Relaxed structures: Pmn21 Cu2HgSiS4(010) on Fm-3m LiI(111)

2 cells of Cu2HgSiS4(010) on 6 of LiI(111), with [100] along [11-2]; the film is strained by +1.3% and −3.5% in the plane and +1.6% along its normal. The learned potential PET-MAD placed the film on the substrate, for up to three pairs of terminations. DFT then relaxed up to 6 Å on each side of the interface, with the rest of the substrate held and the rest of the film rigid, and the same atoms of each slab alone.

The interface (32 Cu, 16 Hg, 36 I, 36 Li, 64 S and 16 Si atoms), relaxed in r2SCAN+rVV10:
200
Lattice="-6.3323 -3.6559 0 6.3323 -10.9678 0 0 0 60.48" pbc="T T F"
Li 4.164 -7.344 7.631
Li 2.053 -3.688 7.631
Li -0.057 -0.032 7.631
I 0.083 -12.141 8.34
I -2.028 -8.485 8.34
I -4.139 -4.829 8.34
I 4.14 -12.23 8.41
I 2.029 -8.574 8.41
I -0.082 -4.918 8.41
Li 4.114 -9.805 9.996
Li 2.003 -6.149 9.996
Li -0.108 -2.493 9.996
Li 2.184 -13.357 10.191
Li 0.074 -9.701 10.191
Li -2.037 -6.045 10.191
I 2.108 -10.97 11.849
I -0.003 -7.314 11.849
I 4.221 -7.313 11.784
I -2.114 -3.658 11.849
I 2.11 -3.657 11.784
I -0.001 -0.002 11.784
Li 0 -12.187 13.512
Li -2.111 -8.53 13.512
Li 2.111 -8.53 13.512
Li -4.221 -4.875 13.512
Li 0 -4.875 13.512
Li -2.111 -1.219 13.512
I 0 -9.749 15.236
I 4.221 -9.749 15.236
I -2.111 -6.093 15.236
I 2.111 -6.093 15.236
I -4.221 -2.437 15.236
I 0 -2.437 15.236
Li 2.111 -10.968 16.959
Li 0 -7.312 16.959
Li 4.221 -7.312 16.959
Li -2.111 -3.656 16.959
Li 2.111 -3.656 16.959
Li 0 0 16.959
I 0 -12.187 18.683
I -2.111 -8.53 18.683
I 2.111 -8.53 18.683
I -4.221 -4.875 18.683
I 0 -4.875 18.683
I -2.111 -1.219 18.683
Li 0 -9.749 20.406
Li 4.221 -9.749 20.406
Li -2.111 -6.093 20.406
Li 2.111 -6.093 20.406
Li -4.221 -2.437 20.406
Li 0 -2.437 20.406
I 6.287 -10.956 22.137
I 2.18 -10.927 22.105
I 4.207 -7.359 22.133
I -0.039 -7.305 22.097
I -2.127 -3.683 22.109
I 2.1 -3.659 22.091
Li 0.137 -12.13 23.572
Li -2.233 -8.51 23.8
Li 1.979 -8.369 23.812
Li -4.276 -4.95 23.807
Li -2.032 -1.395 23.868
Li 0.079 -4.826 24.017
I 2.036 -13.393 25.402
I -0.061 -9.82 25.355
I 2.164 -6.093 25.537
I 0.051 -2.405 25.529
I -2.123 -6.108 25.638
Li 0.094 -7.414 26.547
Li -2.1 -3.536 26.592
I 4.128 -9.854 26.685
Li 1.734 -11.116 26.794
S -1.817 -9.463 28.719
S 1.043 -7.762 28.83
S -5.016 -3.975 28.769
S -2.143 -2.351 28.783
Cu 3.462 -11.181 28.856
S 1.215 -11.125 29.433
Cu 0.272 -13.109 29.481
Cu -2.951 -7.734 29.472
S -2.13 -5.69 29.491
Cu 0.042 -5.933 29.553
Si 0.008 -9.349 29.79
Si -3.208 -3.846 29.851
Hg 3.325 -7.61 29.976
Hg 0.039 -2.057 30.022
S 1.31 -4.265 30.244
S 4.541 -9.786 30.279
Hg 1.639 -12.214 31.875
S -0.226 -8.986 31.907
Hg -1.502 -6.767 31.88
S -3.409 -3.442 31.949
Si 4.781 -10.323 32.325
Si 1.615 -4.837 32.288
S 2.667 -6.69 32.363
S -0.491 -1.208 32.417
Cu -1.533 -10.37 33.178
Cu 1.622 -8.549 33.181
Cu -4.672 -4.892 33.183
Cu -1.53 -3.089 33.192
S -0.514 -12.408 33.32
S 2.887 -10.452 33.292
S -3.663 -6.933 33.294
S -0.263 -4.976 33.293
S -1.818 -9.521 35.304
S 1.054 -7.859 35.309
S -4.984 -4.037 35.304
S -2.112 -2.375 35.309
Cu 0.047 -13.131 35.4
Cu 3.248 -11.281 35.411
Cu -3.12 -7.647 35.4
Cu 0.082 -5.798 35.411
S 1.096 -11.264 36.194
S -2.07 -5.78 36.194
Si 0.033 -9.414 36.359
Si -3.133 -3.93 36.359
Hg 3.252 -7.665 36.615
Hg 0.086 -2.181 36.615
S 4.511 -9.859 36.678
S 1.345 -4.376 36.678
S -0.234 -8.94 38.438
S -3.4 -3.456 38.438
Hg 1.67 -12.235 38.505
Hg -1.496 -6.751 38.505
Si 4.785 -10.326 38.756
Si 1.618 -4.842 38.756
S 2.682 -6.69 38.923
S -0.484 -1.206 38.923
Cu -1.499 -10.365 39.702
Cu 1.632 -8.562 39.714
Cu -4.665 -4.881 39.702
Cu -1.534 -3.078 39.714
S -0.53 -12.426 39.806
S 2.933 -10.432 39.813
S -3.696 -6.942 39.806
S -0.233 -4.948 39.813
S -1.818 -9.521 41.824
S 1.054 -7.859 41.829
S -4.984 -4.037 41.824
S -2.112 -2.375 41.829
Cu 0.047 -13.131 41.919
Cu 3.248 -11.281 41.931
Cu -3.12 -7.647 41.919
Cu 0.082 -5.798 41.931
S 1.096 -11.264 42.714
S -2.07 -5.78 42.714
Si 0.033 -9.414 42.879
Si -3.133 -3.93 42.879
Hg 3.252 -7.665 43.134
Hg 0.086 -2.181 43.134
S 4.511 -9.859 43.198
S 1.345 -4.376 43.198
Hg 1.67 -12.235 45.025
S -0.234 -8.94 44.957
Hg -1.496 -6.751 45.025
S -3.4 -3.456 44.957
Si 4.785 -10.326 45.276
Si 1.618 -4.842 45.276
S 2.682 -6.69 45.443
S -0.484 -1.206 45.443
Cu -1.499 -10.365 46.222
Cu 1.632 -8.562 46.233
Cu -4.665 -4.881 46.222
Cu -1.534 -3.078 46.233
S -0.53 -12.426 46.325
S 2.933 -10.432 46.333
S -3.696 -6.942 46.325
S -0.233 -4.948 46.333
S -1.859 -9.538 48.332
S 1.1 -7.83 48.337
S -5.025 -4.055 48.332
S -2.066 -2.346 48.337
Cu 0.032 -13.133 48.444
Cu -3.134 -7.649 48.444
Cu 3.264 -11.267 48.458
Cu 0.097 -5.783 48.458
S 1.096 -11.249 49.18
S -2.07 -5.765 49.18
Si 0.031 -9.4 49.309
Si -3.135 -3.916 49.309
S 4.532 -9.878 49.743
S 1.366 -4.394 49.743
Hg 3.253 -7.668 49.798
Hg 0.087 -2.184 49.798
S -0.276 -8.863 51.357
S -3.442 -3.379 51.357
Hg 1.615 -12.134 51.562
Hg -1.551 -6.65 51.562
Si 4.755 -10.262 51.87
Si 1.589 -4.778 51.87
Cu -1.513 -10.554 52.08
Cu 1.811 -8.639 52.077
Cu -4.679 -5.071 52.08
Cu -1.355 -3.156 52.077
S 2.645 -6.608 52.274
S -0.521 -1.124 52.274
S -0.541 -12.367 52.873
S 2.895 -10.388 52.874
S -3.707 -6.884 52.873
S -0.271 -4.904 52.874

The strained slab of Pmn21 Cu2HgSiS4(010) alone (32 Cu, 16 Hg, 64 S and 16 Si atoms), relaxed in r2SCAN+rVV10:
128
Lattice="-6.3323 -3.6559 0 6.3323 -10.9678 0 0 0 38.4" pbc="T T F"
S -1.864 -9.476 7.139
S 1.027 -7.808 7.139
S -5.03 -3.992 7.138
S -2.139 -2.324 7.138
S 1.047 -11.182 7.762
S -2.12 -5.698 7.761
Cu 0.211 -13.203 7.925
Cu 3.215 -11.469 7.923
Cu -2.954 -7.718 7.926
Cu 0.048 -5.985 7.924
Si -0.016 -9.339 8.167
Si -3.182 -3.854 8.166
Hg 3.179 -7.561 8.44
Hg 0.013 -2.077 8.44
S 4.454 -9.773 8.644
S 1.288 -4.289 8.644
Hg 1.647 -12.219 10.23
Hg -1.519 -6.734 10.23
S -0.237 -8.954 10.284
S -3.403 -3.471 10.284
Si 4.765 -10.313 10.693
Si 1.599 -4.829 10.694
S 2.665 -6.675 10.817
S -0.501 -1.191 10.816
Cu -1.503 -10.357 11.56
Cu 1.608 -8.562 11.567
Cu -4.669 -4.873 11.56
Cu -1.558 -3.078 11.567
S -0.504 -12.405 11.677
S 2.881 -10.452 11.682
S -3.67 -6.921 11.677
S -0.285 -4.968 11.682
S -1.831 -9.516 13.687
S 1.042 -7.855 13.692
S -4.997 -4.032 13.687
S -2.124 -2.371 13.692
Cu 0.034 -13.127 13.782
Cu 3.235 -11.277 13.794
Cu -3.132 -7.643 13.782
Cu 0.069 -5.793 13.794
S 1.084 -11.259 14.576
S -2.083 -5.775 14.576
Si 0.021 -9.41 14.741
Si -3.145 -3.926 14.741
Hg 3.239 -7.661 14.997
Hg 0.073 -2.177 14.997
S 4.499 -9.855 15.061
S 1.333 -4.371 15.061
S -0.247 -8.936 16.82
S -3.413 -3.452 16.82
Hg 1.658 -12.23 16.887
Hg -1.508 -6.747 16.887
Si 4.772 -10.322 17.139
Si 1.606 -4.838 17.139
S 2.67 -6.686 17.305
S -0.497 -1.202 17.305
Cu -1.512 -10.36 18.084
Cu 1.619 -8.557 18.096
Cu -4.678 -4.877 18.084
Cu -1.547 -3.073 18.096
S -0.543 -12.421 18.188
S 2.92 -10.428 18.195
S -3.709 -6.938 18.188
S -0.246 -4.944 18.195
S -1.831 -9.516 20.207
S 1.042 -7.855 20.211
S -4.997 -4.032 20.207
S -2.124 -2.371 20.211
Cu 0.034 -13.127 20.302
Cu 3.235 -11.277 20.313
Cu -3.132 -7.643 20.302
Cu 0.069 -5.793 20.313
S 1.084 -11.259 21.096
S -2.083 -5.775 21.096
Si 0.021 -9.41 21.261
Si -3.145 -3.926 21.261
Hg 3.239 -7.661 21.517
Hg 0.073 -2.177 21.517
S 4.499 -9.855 21.58
S 1.333 -4.371 21.58
S -0.247 -8.936 23.339
S -3.413 -3.452 23.339
Hg 1.658 -12.23 23.407
Hg -1.508 -6.747 23.407
Si 4.772 -10.322 23.658
Si 1.606 -4.838 23.658
S 2.67 -6.686 23.825
S -0.497 -1.202 23.825
Cu -1.512 -10.36 24.604
Cu 1.619 -8.557 24.616
Cu -4.678 -4.877 24.604
Cu -1.547 -3.073 24.616
S -0.543 -12.421 24.708
S 2.92 -10.428 24.715
S -3.709 -6.938 24.708
S -0.246 -4.944 24.715
S -1.872 -9.534 26.714
S 1.087 -7.825 26.72
S -5.038 -4.05 26.714
S -2.079 -2.341 26.72
Cu 0.019 -13.128 26.826
Cu 3.251 -11.262 26.84
Cu -3.147 -7.644 26.826
Cu 0.085 -5.778 26.84
S 1.083 -11.244 27.562
S -2.083 -5.761 27.562
Si 0.018 -9.396 27.691
Si -3.148 -3.912 27.691
S 4.52 -9.873 28.125
S 1.354 -4.39 28.125
Hg 3.24 -7.664 28.181
Hg 0.074 -2.18 28.181
S -0.288 -8.859 29.739
S -3.454 -3.375 29.739
Hg 1.603 -12.13 29.945
Hg -1.564 -6.646 29.945
Si 4.743 -10.258 30.252
Si 1.576 -4.774 30.252
Cu -1.526 -10.55 30.462
Cu 1.798 -8.635 30.46
Cu -4.692 -5.066 30.462
Cu -1.368 -3.151 30.46
S 2.632 -6.604 30.656
S -0.534 -1.12 30.656
S -0.554 -12.363 31.255
S 2.882 -10.383 31.256
S -3.72 -6.879 31.255
S -0.284 -4.899 31.256

The interface (32 Cu, 16 Hg, 36 I, 36 Li, 64 S and 16 Si atoms), relaxed in r2SCAN+rVV10:
200
Lattice="-6.3323 -3.6559 0 6.3323 -10.9678 0 0 0 60.48" pbc="T T F"
I 3.728 -12.458 6.673
I 1.617 -8.802 6.673
I -0.494 -5.146 6.673
Li 3.564 -10.111 8.007
Li 1.453 -6.455 8.007
Li -0.657 -2.799 8.007
Li 2.257 -13.313 8.76
Li 0.147 -9.657 8.76
Li -1.964 -6.001 8.76
I -2.096 -10.964 9.923
I -4.207 -7.308 9.923
I -6.317 -3.652 9.923
I 2.115 -10.961 10.287
I 0.004 -7.305 10.287
I -2.107 -3.649 10.287
Li -0.091 -12.235 11.719
Li -2.202 -8.579 11.719
Li -4.313 -4.923 11.719
Li 4.312 -12.126 11.851
Li 2.201 -8.47 11.851
Li 0.091 -4.814 11.851
I 0 -9.749 13.526
I 4.221 -9.749 13.526
I -2.111 -6.093 13.526
I 2.111 -6.093 13.526
I -4.221 -2.437 13.526
I 0 -2.437 13.526
Li 2.111 -10.968 15.25
Li 0 -7.312 15.25
Li 4.221 -7.312 15.25
Li -2.111 -3.656 15.25
Li 2.111 -3.656 15.25
Li 0 0 15.25
I 0 -12.187 16.973
I -2.111 -8.53 16.973
I 2.111 -8.53 16.973
I -4.221 -4.875 16.973
I 0 -4.875 16.973
I -2.111 -1.219 16.973
Li 0 -9.749 18.697
Li 4.221 -9.749 18.697
Li -2.111 -6.093 18.697
Li 2.111 -6.093 18.697
Li -4.221 -2.437 18.697
Li 0 -2.437 18.697
I 2.111 -10.968 20.42
I 0 -7.312 20.42
I 4.221 -7.312 20.42
I -2.111 -3.656 20.42
I 2.111 -3.656 20.42
I 0 0 20.42
Li -0.037 -12.175 22.064
Li -2.135 -8.57 22.071
Li -4.275 -4.902 22.069
Li 4.304 -12.133 22.198
Li 0.084 -4.837 22.192
Li 2.17 -8.49 22.283
I 2.081 -13.363 23.606
I -2.098 -6.136 23.609
I -0.03 -9.764 23.792
I -0.058 -2.484 23.919
I 4.212 -9.784 24.106
I 2.071 -6.098 24.096
Li -2.279 -3.747 25.08
Li 1.988 -11.085 25.272
Li -0.18 -7.361 25.271
Li 0.376 -14.264 25.726
Li -3.797 -7.12 25.696
Li -1.481 -10.606 26.294
I -3.96 -4.698 26.87
I 0.552 -12.051 27.329
I -1.786 -8.11 27.305
S 0.952 -9 29.688
S 3.808 -7.356 29.683
S -2.218 -3.526 29.749
S 0.622 -1.878 29.772
S 3.838 -10.725 30.302
S 0.669 -5.237 30.341
Cu -0.193 -7.253 30.413
Cu 2.846 -5.504 30.421
Cu 2.981 -12.737 30.461
Cu 6.002 -10.986 30.484
Si 2.785 -8.889 30.735
Si -0.395 -3.407 30.808
Hg -0.351 -10.745 30.951
Hg -3.518 -5.292 30.974
S 0.909 -12.96 31.214
S -2.249 -7.496 31.208
Hg 4.441 -11.774 32.791
S 2.565 -8.503 32.844
Hg 1.275 -6.292 32.775
S -0.614 -3.028 32.912
Si 1.227 -13.518 33.261
S -0.866 -9.89 33.347
Si -1.936 -8.043 33.257
S -4.043 -4.398 33.364
Cu 1.286 -9.908 34.124
Cu 4.413 -8.106 34.135
Cu -1.894 -4.45 34.14
Cu 1.258 -2.628 34.144
S 2.292 -11.954 34.24
S 5.674 -10.004 34.245
S -0.87 -6.481 34.237
S 2.513 -4.529 34.241
Cu 2.831 -12.678 36.347
S 0.967 -9.067 36.252
S 3.839 -7.406 36.257
Cu -0.335 -7.194 36.347
S -2.199 -3.583 36.252
S 0.673 -1.922 36.257
Cu 6.033 -10.828 36.359
Cu 2.867 -5.344 36.359
S 3.881 -10.81 37.141
S 0.715 -5.327 37.141
Si 2.818 -8.961 37.306
Si -0.348 -3.477 37.306
S 0.964 -13.062 37.626
Hg -0.295 -10.868 37.562
S -2.202 -7.578 37.626
Hg -3.462 -5.384 37.562
S 2.551 -8.487 39.385
S -0.615 -3.003 39.385
Hg 4.455 -11.782 39.452
Hg 1.289 -6.298 39.452
Si 1.237 -13.529 39.703
Si -1.929 -8.045 39.703
S -0.865 -9.893 39.87
S -4.031 -4.409 39.87
Cu 1.286 -9.912 40.649
Cu -1.88 -4.428 40.649
Cu 4.417 -8.108 40.661
Cu 1.251 -2.624 40.661
S 2.255 -11.973 40.753
S 5.718 -9.979 40.76
S -0.911 -6.489 40.753
S 2.552 -4.495 40.76
S 0.967 -9.067 42.771
S 3.839 -7.406 42.776
S -2.199 -3.583 42.771
S 0.673 -1.922 42.776
Cu 2.831 -12.678 42.866
Cu 6.033 -10.828 42.878
Cu -0.335 -7.194 42.866
Cu 2.867 -5.344 42.878
S 3.881 -10.81 43.661
S 0.715 -5.327 43.661
Si 2.818 -8.961 43.826
Si -0.348 -3.477 43.826
S 0.964 -13.062 44.145
Hg -0.295 -10.868 44.082
S -2.202 -7.578 44.145
Hg -3.462 -5.384 44.082
S 2.551 -8.487 45.904
S -0.615 -3.003 45.904
Hg 4.455 -11.782 45.972
Hg 1.289 -6.298 45.972
Si 1.237 -13.529 46.223
Si -1.929 -8.045 46.223
S -0.865 -9.893 46.39
S -4.031 -4.409 46.39
Cu 1.286 -9.912 47.169
Cu 4.417 -8.108 47.181
Cu -1.88 -4.428 47.169
Cu 1.251 -2.624 47.181
S 2.255 -11.973 47.272
S 5.718 -9.979 47.28
S -0.911 -6.489 47.272
S 2.552 -4.495 47.28
S 0.926 -9.085 49.279
S 3.885 -7.376 49.284
S -2.24 -3.601 49.279
S 0.718 -1.892 49.284
Cu 2.817 -12.679 49.391
Cu 6.048 -10.813 49.405
Cu -0.349 -7.196 49.391
Cu 2.882 -5.329 49.405
S 3.881 -10.796 50.127
S 0.715 -5.312 50.127
Si 2.816 -8.947 50.256
Si -0.35 -3.463 50.256
S 0.985 -13.081 50.69
Hg -0.295 -10.871 50.745
S -2.181 -7.597 50.69
Hg -3.461 -5.387 50.745
S 2.509 -8.41 52.304
S -0.657 -2.926 52.304
Hg 4.4 -11.681 52.51
Hg 1.234 -6.197 52.51
Si 1.208 -13.465 52.817
Si -1.958 -7.981 52.817
Cu 1.272 -10.101 53.027
Cu 4.596 -8.186 53.025
Cu -1.894 -4.617 53.027
Cu 1.429 -2.702 53.025
S -0.903 -9.811 53.221
S -4.069 -4.327 53.221
S 2.244 -11.914 53.82
S 5.68 -9.934 53.821
S -0.922 -6.43 53.82
S 2.514 -4.45 53.821
